Relaxed structures: Fm-3m Al(111) on I41/amd ScPO4(110)

4 cells of Al(111) on 1 of ScPO4(110), with [1-10] along [1-1-1]; the film is strained by +3.1% and −4.8% in the plane and +1.1% along its normal. The learned potential PET-MAD placed the film on the substrate, for up to three pairs of terminations. DFT then relaxed up to 6 Å on each side of the interface, with the rest of the substrate held and the rest of the film rigid, and the same atoms of each slab alone.

The slab of I41/amd ScPO4(110) alone (32 O, 8 P and 8 Sc atoms), relaxed in r2SCAN+rVV10:
48
Lattice="5.4712 0 0 -2.3997 4.9168 0 0 0 32" pbc="T T F"
O 4.253 1.14 6.978
O -1.169 3.771 6.969
P -1.2 2.458 7.761
Sc 0.334 4.914 7.996
O 2.993 2.186 8.648
O 0.07 2.737 8.66
O 1.24 0.353 9.383
O 1.826 4.567 9.39
P 5.47 0.001 10.221
Sc 1.536 2.459 10.171
O 3.254 3.644 11.049
O -0.18 1.271 11.054
O 2.549 1.269 11.678
O 0.525 3.646 11.679
P 2.736 0 12.523
Sc -1.2 2.458 12.523
O 3.962 0.38 13.361
O -0.89 4.537 13.361
O 0.309 2.078 14.004
O 2.762 2.838 14.004
Sc 0 0 14.843
P 1.536 2.458 14.843
O 1.732 1.19 15.681
O 1.339 3.727 15.681
O 4.468 1.19 16.324
O -1.396 3.727 16.324
Sc 2.736 0 17.163
P -1.2 2.458 17.163
O 3.045 2.078 18.001
O 0.026 2.838 18.001
O 1.226 0.38 18.644
O 1.845 4.537 18.644
P 0 0 19.483
Sc 1.536 2.458 19.483
O -0.189 1.272 20.327
O 3.261 3.645 20.327
O 2.551 1.274 20.953
O 0.52 3.643 20.953
P 2.735 0 21.784
Sc -1.2 2.459 21.822
O 3.979 0.357 22.617
O -0.908 4.56 22.616
O 0.26 2.186 23.348
O 2.81 2.731 23.347
Sc 0 0 24.02
P 1.535 2.459 24.236
O 1.514 1.143 25.025
O 1.558 3.774 25.025

The strained slab of Fm-3m Al(111) alone (24 Al atoms), relaxed in r2SCAN+rVV10:
24
Lattice="5.4712 0 0 -2.3997 4.9168 0 0 0 25.6" pbc="T T F"
Al -0.646 1.327 6.994
Al 2.089 1.328 6.995
Al -1.846 3.785 6.995
Al 0.889 3.787 6.997
Al 0.68 0.49 9.329
Al 3.415 0.491 9.328
Al -0.521 2.948 9.331
Al 2.214 2.949 9.33
Al 0.829 2.105 11.64
Al 3.565 2.105 11.64
Al -0.371 4.564 11.64
Al 2.365 4.564 11.64
Al -0.595 1.286 13.961
Al 2.141 1.286 13.961
Al -1.794 3.744 13.961
Al 0.941 3.744 13.961
Al 0.762 0.436 16.272
Al 3.498 0.436 16.272
Al -0.437 2.894 16.272
Al 2.298 2.894 16.272
Al 0.89 2.057 18.606
Al 3.626 2.057 18.606
Al -0.309 4.516 18.606
Al 2.426 4.516 18.606
